Relaxed structures: P-4m2 CdZnTe2(100) [zincblende (110)] on R-3m SrCN2(01-12)

3 cells of CdZnTe2(100) on 4 of SrCN2(01-12), with [011] along [2-1-10]; the film is strained by +2.5% and +0.7% in the plane and −0.9% along its normal. The learned potential PET-MAD placed the film on the substrate, for up to three pairs of terminations. DFT then relaxed up to 6 Å on each side of the interface, with the rest of the substrate held and the rest of the film rigid, and the same atoms of each slab alone.

The interface (24 C, 15 Cd, 48 N, 24 Sr, 30 Te and 15 Zn atoms), relaxed in r2SCAN+rVV10:
156
Lattice="7.9044 0 0 0 11.066 0 0 0 51.84" pbc="T T F"
N 0.002 2.302 6.632
N 3.954 2.302 6.632
N 0.002 7.835 6.632
N 3.954 7.835 6.632
C 0.003 1.136 6.985
C 3.955 1.136 6.985
Sr 1.979 3.843 7.029
Sr 5.931 3.843 7.029
C 0.003 6.669 6.985
C 3.955 6.669 6.985
Sr 1.979 9.376 7.029
Sr 5.931 9.376 7.029
N 0.003 5.491 7.368
N 3.956 5.491 7.368
N 0.003 11.024 7.368
N 3.956 11.024 7.368
N 1.975 3.756 9.593
N 5.927 3.756 9.593
N 1.975 9.289 9.593
N 5.927 9.289 9.593
Sr 0.001 5.396 10.029
Sr 3.953 5.396 10.029
Sr 0.001 10.929 10.029
Sr 3.953 10.929 10.029
C 1.975 2.625 10.068
C 5.927 2.625 10.068
C 1.975 8.158 10.068
C 5.927 8.158 10.068
N 1.976 1.496 10.548
N 5.928 1.496 10.548
N 1.976 7.029 10.548
N 5.928 7.029 10.548
N 0 5.188 12.662
N 3.952 5.188 12.662
N 0 10.721 12.662
N 3.952 10.721 12.662
Sr 1.976 1.298 13.17
Sr 5.928 1.298 13.17
C 0 4.065 13.17
C 3.952 4.065 13.17
Sr 1.976 6.831 13.17
Sr 5.928 6.831 13.17
C 0 9.598 13.17
C 3.952 9.598 13.17
N 0 2.942 13.678
N 3.952 2.942 13.678
N 0 8.475 13.678
N 3.952 8.475 13.678
N 1.976 1.066 15.78
N 5.928 1.066 15.78
N 1.976 6.599 15.78
N 5.928 6.599 15.78
Sr 0 2.71 16.288
Sr 3.952 2.71 16.288
C 1.976 5.476 16.288
C 5.928 5.476 16.288
Sr 0 8.243 16.288
Sr 3.952 8.243 16.288
C 1.976 11.009 16.288
C 5.928 11.009 16.288
N 1.976 4.354 16.796
N 5.928 4.354 16.796
N 1.976 9.887 16.796
N 5.928 9.887 16.796
N 7.843 2.518 18.895
N 4.018 2.571 18.892
N 0.032 8.02 18.885
N 3.903 8.015 18.906
C 4.008 1.399 19.263
C 7.841 1.388 19.382
Sr 5.935 4.241 19.394
C 0.057 6.906 19.399
C 3.89 6.894 19.412
Sr 5.931 9.605 19.426
Sr 1.956 9.724 19.363
Sr 1.97 4.059 19.497
N 3.994 0.235 19.655
N 7.841 0.262 19.878
N 0.078 5.792 19.922
N 3.88 5.776 19.928
N 1.914 2.131 21.852
N 5.933 7.535 22.004
N 2.019 9.727 21.955
N 6.016 4.043 22.069
C 5.91 8.752 22.121
N 5.896 9.984 22.13
Sr 3.925 0.522 22.2
C 1.929 3.307 22.194
N 1.943 4.523 22.411
Sr 0.08 0.382 22.491
Sr 7.787 5.944 22.476
Sr 4.012 5.988 22.54
C 5.95 3.004 22.703
C 2.432 8.897 22.756
N 5.878 1.933 23.336
N 2.848 8.086 23.592
Te 2.644 0.622 25.24
Zn 5.091 2.001 25.23
Te 7.747 8.185 25.254
Te 5.139 4.689 25.438
Zn 2.433 8.903 25.399
Zn 7.374 5.796 26.149
Te 6.324 0.959 27.4
Cd 1.174 1.621 27.412
Cd 6.354 9.198 27.477
Te 3.681 8.294 27.62
Te 1.092 4.497 27.663
Cd 3.719 5.511 27.702
Te 2.589 0.786 29.715
Zn 5.119 1.74 29.678
Te 7.819 8.167 29.697
Te 5.242 4.42 29.783
Zn 7.705 5.481 29.782
Zn 2.41 9.183 29.764
Te 6.317 0.911 31.925
Cd 1.118 1.766 31.927
Te 1.048 4.599 31.925
Cd 3.753 5.455 31.927
Te 3.682 8.288 31.925
Cd 6.388 9.143 31.927
Te 2.588 0.764 34.12
Zn 5.086 1.774 34.121
Te 5.223 4.453 34.12
Zn 7.721 5.463 34.121
Te 7.857 8.142 34.12
Zn 2.451 9.152 34.121
Te 6.317 0.911 36.314
Cd 1.118 1.766 36.316
Te 1.048 4.599 36.314
Cd 3.753 5.455 36.316
Te 3.682 8.288 36.314
Cd 6.388 9.143 36.316
Te 2.588 0.764 38.509
Zn 5.086 1.774 38.51
Te 5.223 4.453 38.509
Zn 7.721 5.463 38.51
Te 7.857 8.142 38.509
Zn 2.451 9.152 38.51
Te 6.317 0.911 40.703
Cd 1.118 1.766 40.705
Te 1.048 4.599 40.703
Cd 3.753 5.455 40.705
Te 3.682 8.288 40.703
Cd 6.388 9.143 40.705
Te 2.604 0.765 42.895
Zn 5.112 1.769 42.938
Te 5.239 4.453 42.895
Zn 7.746 5.457 42.938
Te 7.874 8.142 42.895
Zn 2.477 9.146 42.938
Cd 0.741 2.041 44.501
Cd 3.376 5.729 44.501
Cd 6.011 9.418 44.501
Te 6.185 1.015 45.204
Te 0.915 4.704 45.204
Te 3.55 8.393 45.204

The strained slab of P-4m2 CdZnTe2(100) [zincblende (110)] alone (15 Cd, 30 Te and 15 Zn atoms), relaxed in r2SCAN+rVV10:
60
Lattice="7.9044 0 0 0 11.066 0 0 0 33.6" pbc="T T F"
Te 2.493 0.832 6.767
Te 5.129 4.519 6.774
Te 7.764 8.211 6.773
Zn 2.063 9.419 7.549
Zn 4.696 2.042 7.552
Zn 7.332 5.731 7.553
Cd 1.132 1.761 9.055
Cd 3.766 5.45 9.057
Cd 6.4 9.14 9.056
Te 6.327 0.906 9.24
Te 1.058 4.593 9.24
Te 3.692 8.282 9.238
Te 2.555 0.783 11.335
Te 5.191 4.473 11.336
Te 7.826 8.162 11.335
Zn 5.055 1.791 11.404
Zn 7.689 5.481 11.405
Zn 2.421 9.168 11.403
Te 6.313 0.911 13.555
Cd 1.114 1.766 13.557
Te 1.043 4.599 13.555
Cd 3.749 5.454 13.557
Te 3.678 8.288 13.555
Cd 6.384 9.143 13.557
Te 2.584 0.764 15.75
Te 5.218 4.453 15.75
Te 7.853 8.141 15.75
Zn 5.082 1.774 15.75
Zn 7.717 5.463 15.75
Zn 2.447 9.151 15.75
Te 6.313 0.911 17.944
Cd 1.114 1.766 17.945
Te 1.043 4.599 17.944
Cd 3.749 5.454 17.945
Te 3.678 8.288 17.944
Cd 6.384 9.143 17.945
Te 2.584 0.764 20.139
Zn 5.082 1.774 20.139
Te 5.218 4.453 20.139
Zn 7.717 5.463 20.139
Te 7.853 8.141 20.139
Zn 2.447 9.151 20.139
Te 6.313 0.911 22.333
Cd 1.114 1.766 22.334
Te 1.043 4.599 22.333
Cd 3.749 5.454 22.334
Te 3.678 8.288 22.333
Cd 6.384 9.143 22.334
Te 2.6 0.764 24.524
Te 5.235 4.453 24.524
Te 7.87 8.142 24.524
Zn 5.107 1.768 24.568
Zn 7.742 5.457 24.568
Zn 2.473 9.146 24.568
Cd 0.737 2.041 26.13
Cd 3.372 5.729 26.13
Cd 6.006 9.418 26.13
Te 6.18 1.015 26.833
Te 0.911 4.704 26.833
Te 3.546 8.392 26.833

The interface (24 C, 15 Cd, 48 N, 24 Sr, 30 Te and 15 Zn atoms), relaxed in r2SCAN+rVV10:
156
Lattice="7.9044 0 0 0 11.066 0 0 0 51.84" pbc="T T F"
N 0.002 2.302 6.508
N 3.954 2.302 6.508
N 0.002 7.835 6.508
N 3.954 7.835 6.508
C 0.003 1.136 6.862
C 3.955 1.136 6.862
Sr 1.979 3.843 6.905
Sr 5.931 3.843 6.905
C 0.003 6.669 6.862
C 3.955 6.669 6.862
Sr 1.979 9.376 6.905
Sr 5.931 9.376 6.905
N 0.003 5.491 7.245
N 3.956 5.491 7.245
N 0.003 11.024 7.245
N 3.956 11.024 7.245
N 1.975 3.756 9.469
N 5.927 3.756 9.469
N 1.975 9.289 9.469
N 5.927 9.289 9.469
C 1.975 2.625 9.944
C 5.927 2.625 9.944
Sr 0.001 5.396 9.905
Sr 3.953 5.396 9.905
C 1.975 8.158 9.944
C 5.927 8.158 9.944
Sr 0.001 10.929 9.905
Sr 3.953 10.929 9.905
N 1.976 1.496 10.424
N 5.928 1.496 10.424
N 1.976 7.029 10.424
N 5.928 7.029 10.424
N 0 5.188 12.538
N 3.952 5.188 12.538
N 0 10.721 12.538
N 3.952 10.721 12.538
Sr 1.976 1.298 13.046
Sr 5.928 1.298 13.046
C 0 4.065 13.046
C 3.952 4.065 13.046
Sr 1.976 6.831 13.046
Sr 5.928 6.831 13.046
C 0 9.598 13.046
C 3.952 9.598 13.046
N 0 2.942 13.555
N 3.952 2.942 13.555
N 0 8.475 13.555
N 3.952 8.475 13.555
N 1.976 1.066 15.656
N 5.928 1.066 15.656
N 1.976 6.599 15.656
N 5.928 6.599 15.656
Sr 0 2.71 16.164
Sr 3.952 2.71 16.164
C 1.976 5.476 16.164
C 5.928 5.476 16.164
Sr 0 8.243 16.164
Sr 3.952 8.243 16.164
C 1.976 11.009 16.164
C 5.928 11.009 16.164
N 1.976 4.354 16.673
N 5.928 4.354 16.673
N 1.976 9.887 16.673
N 5.928 9.887 16.673
N 3.988 2.522 18.755
N 7.867 2.48 18.763
N 0.047 8.041 18.782
N 3.91 8.023 18.789
C 4.006 1.371 19.183
C 0.042 6.896 19.226
C 3.912 6.881 19.245
C 7.849 1.351 19.252
Sr 1.969 4.061 19.311
Sr 5.932 4.166 19.25
Sr 5.931 9.607 19.298
Sr 1.978 9.724 19.3
N 4.024 0.226 19.626
N 7.83 0.227 19.747
N 3.919 5.741 19.707
N 0.032 5.754 19.68
N 1.938 1.855 21.77
N 5.978 4.014 21.901
C 1.934 3.058 21.975
N 2.059 9.762 22.007
N 5.904 9.849 21.971
N 1.935 4.286 22.084
C 5.897 8.622 22.112
Sr 3.956 0.391 22.184
Sr 7.893 5.884 22.235
N 5.899 7.406 22.201
Sr 3.948 5.819 22.3
C 2.035 8.564 22.321
Sr 0.054 0.272 22.351
C 5.983 2.971 22.531
N 1.998 7.383 22.621
N 5.979 1.897 23.163
Te 2.638 1.374 25.316
Cd 5.373 2.232 25.32
Te 7.819 8.822 25.271
Te 5.313 5.065 25.396
Cd 2.426 9.746 25.902
Cd 7.744 6.192 26.066
Te 6.872 1.221 27.491
Zn 6.766 9.623 27.532
Zn 1.503 2.122 27.554
Te 1.674 4.835 27.587
Zn 4.162 5.859 27.596
Te 4.269 8.546 27.572
Cd 5.44 2.174 29.73
Te 0.071 8.718 29.745
Te 2.726 1.325 29.773
Te 5.375 5.009 29.793
Cd 0.173 5.881 29.772
Cd 2.786 9.557 29.769
Te 6.894 1.188 31.952
Zn 1.488 2.198 31.952
Te 1.624 4.877 31.952
Zn 4.123 5.887 31.952
Te 4.259 8.566 31.952
Zn 6.757 9.576 31.952
Te 2.719 1.335 34.146
Cd 5.425 2.19 34.148
Te 5.354 5.024 34.146
Cd 0.155 5.879 34.148
Te 0.084 8.712 34.146
Cd 2.79 9.567 34.148
Te 6.894 1.188 36.341
Zn 1.488 2.198 36.341
Te 1.624 4.877 36.341
Zn 4.123 5.887 36.341
Te 4.259 8.566 36.341
Zn 6.757 9.576 36.341
Te 2.719 1.335 38.535
Cd 5.425 2.19 38.537
Te 5.354 5.024 38.535
Cd 0.155 5.879 38.537
Te 0.084 8.712 38.535
Cd 2.79 9.567 38.537
Te 6.894 1.188 40.73
Zn 1.488 2.198 40.73
Te 1.624 4.877 40.73
Zn 4.123 5.887 40.73
Te 4.259 8.566 40.73
Zn 6.757 9.576 40.73
Te 2.768 1.305 42.872
Te 5.402 4.994 42.872
Te 0.133 8.682 42.872
Cd 5.485 2.155 43.016
Cd 0.215 5.844 43.016
Cd 2.85 9.533 43.016
Zn 1.132 2.445 44.553
Zn 3.767 6.134 44.553
Zn 6.402 9.823 44.553
Te 6.83 1.238 45.32
Te 1.56 4.927 45.32
Te 4.195 8.616 45.32

The strained slab of P-4m2 CdZnTe2(100) [zincblende (110)] alone (15 Cd, 30 Te and 15 Zn atoms), relaxed in r2SCAN+rVV10:
60
Lattice="7.9044 0 0 0 11.066 0 0 0 33.6" pbc="T T F"
Te 2.572 1.448 6.771
Te 5.208 5.137 6.77
Te 7.842 8.827 6.772
Cd 5.031 2.475 7.484
Cd 7.668 6.165 7.483
Cd 2.397 9.852 7.484
Zn 1.492 2.207 9.03
Zn 4.127 5.896 9.029
Zn 6.763 9.583 9.03
Te 6.894 1.199 9.091
Te 1.624 4.888 9.091
Te 4.26 8.578 9.091
Te 2.71 1.341 11.258
Cd 5.419 2.193 11.301
Te 5.345 5.03 11.258
Cd 0.15 5.881 11.302
Te 0.078 8.718 11.26
Cd 2.786 9.57 11.302
Te 6.904 1.186 13.461
Zn 1.498 2.196 13.461
Te 1.634 4.874 13.461
Zn 4.133 5.884 13.461
Te 4.269 8.563 13.461
Zn 6.767 9.573 13.461
Te 2.729 1.332 15.655
Cd 5.434 2.187 15.657
Te 5.364 5.021 15.655
Cd 0.165 5.876 15.657
Te 0.094 8.709 15.655
Cd 2.8 9.565 15.657
Te 6.904 1.186 17.85
Zn 1.498 2.196 17.85
Te 1.634 4.874 17.85
Zn 4.133 5.884 17.85
Te 4.269 8.563 17.85
Zn 6.767 9.573 17.85
Te 2.729 1.332 20.044
Cd 5.434 2.187 20.046
Te 5.364 5.021 20.044
Cd 0.165 5.876 20.046
Te 0.094 8.709 20.044
Cd 2.8 9.565 20.046
Te 6.904 1.186 22.239
Zn 1.498 2.196 22.239
Te 1.634 4.874 22.239
Zn 4.133 5.884 22.239
Te 4.269 8.563 22.239
Zn 6.767 9.573 22.239
Te 2.777 1.302 24.381
Te 5.412 4.991 24.381
Te 0.143 8.68 24.381
Cd 5.495 2.153 24.525
Cd 0.225 5.841 24.525
Cd 2.86 9.53 24.525
Zn 1.142 2.443 26.062
Zn 3.777 6.131 26.062
Zn 6.412 9.82 26.062
Te 6.84 1.236 26.83
Te 1.57 4.924 26.83
Te 4.205 8.613 26.83
